Relaxed structures: Ca(OH)2 on MoSi2N4

In the stack, the two sheets are strained by up to about 3% to share a cell.

The stack (Ca7H14Mo12N48O14Si24), relaxed in r2SCAN+rVV10:
119
Lattice="9.7502 0 0 -4.8751 8.4439 0 0 0 27.4742" pbc="T T F"
N 3.25 0 6.948
N 8.125 0 6.949
N 0.812 1.407 6.949
N 5.688 1.407 6.949
N -1.624 2.815 6.949
N 3.25 2.815 6.948
N 0.813 4.222 6.949
N 5.688 4.222 6.948
N -1.625 5.629 6.949
N 3.25 5.63 6.949
N -4.063 7.037 6.949
N 0.812 7.037 6.949
Si 1.625 0 7.478
Si 6.5 0 7.478
Si -0.812 1.407 7.478
Si 4.063 1.407 7.477
Si 1.625 2.815 7.477
Si 6.501 2.815 7.477
Si -0.812 4.222 7.478
Si 4.063 4.222 7.476
Si -3.25 5.629 7.478
Si 1.625 5.63 7.478
Si -0.813 7.037 7.478
Si 4.063 7.037 7.478
N 1.625 0 9.209
N 6.501 0 9.209
N -0.813 1.407 9.209
N 4.062 1.407 9.207
N 1.624 2.815 9.208
N 6.501 2.814 9.208
N -0.813 4.222 9.209
N 4.063 4.223 9.207
N -3.25 5.63 9.208
N 1.625 5.63 9.208
N -0.812 7.036 9.209
N 4.063 7.037 9.209
Mo 0 0 10.481
Mo 4.875 0 10.479
Mo 2.437 1.408 10.478
Mo 7.313 1.407 10.48
Mo -0.001 2.815 10.48
Mo 4.875 2.815 10.476
Mo -2.438 4.222 10.479
Mo 2.437 4.222 10.478
Mo 0 5.629 10.48
Mo 4.876 5.63 10.479
Mo -2.437 7.037 10.48
Mo 2.438 7.036 10.48
N 4.063 1.408 11.746
N 1.625 2.815 11.749
N 6.499 2.814 11.749
N 4.063 4.222 11.745
N 1.625 0.001 11.751
N 6.5 -0.001 11.751
N -0.813 1.407 11.753
N -0.813 4.222 11.751
N -3.25 5.63 11.75
N 1.626 5.629 11.75
N -0.812 7.037 11.751
N 4.063 7.036 11.752
Si 1.627 0.002 13.483
Si -0.814 1.409 13.484
Si 4.061 1.409 13.475
Si 1.626 2.818 13.479
Si 6.497 2.814 13.479
Si -0.813 4.223 13.483
Si 4.064 4.22 13.474
Si -3.249 5.628 13.482
Si 1.626 5.628 13.482
Si -0.813 7.037 13.483
Si 4.065 7.035 13.484
Si 1.623 8.442 13.483
N 3.252 0.002 14.008
N 0.813 1.41 14.01
N 5.685 1.406 14.008
N 3.251 2.815 14.005
N 8.122 2.816 14.01
N 0.811 4.222 14.009
N 5.687 4.222 14.006
N -1.625 5.63 14.01
N 3.252 5.626 14.008
N -4.06 7.038 14.011
N 0.813 7.034 14.01
N 3.25 8.443 14.011
H 4.51 0.966 16.311
H 0.992 2.142 16.304
H 7.303 3.382 16.305
H 3.774 4.621 16.312
H 0.31 5.808 16.304
H -3.199 7.006 16.302
H 3.106 8.228 16.297
O 4.487 0.971 17.274
O 1.005 2.186 17.266
O 7.27 3.386 17.267
O 3.795 4.591 17.274
O 0.309 5.797 17.267
O -3.169 7.008 17.265
O 3.096 8.207 17.26
Ca 0.31 0.17 18.374
Ca 6.578 1.375 18.371
Ca 3.094 2.583 18.366
Ca -0.386 3.789 18.37
Ca 5.883 4.993 18.369
Ca 2.4 6.203 18.371
Ca -1.084 7.407 18.37
O 2.398 0.572 19.475
O 8.667 1.779 19.474
O 5.185 2.984 19.474
O 1.702 4.193 19.474
O -1.778 5.397 19.474
O 4.49 6.603 19.474
O 1.006 7.811 19.475
H 2.399 0.572 20.439
H 8.667 1.779 20.438
H 5.184 2.984 20.438
H 1.703 4.191 20.438
H -1.779 5.397 20.438
H 4.489 6.603 20.438
H 1.006 7.809 20.439
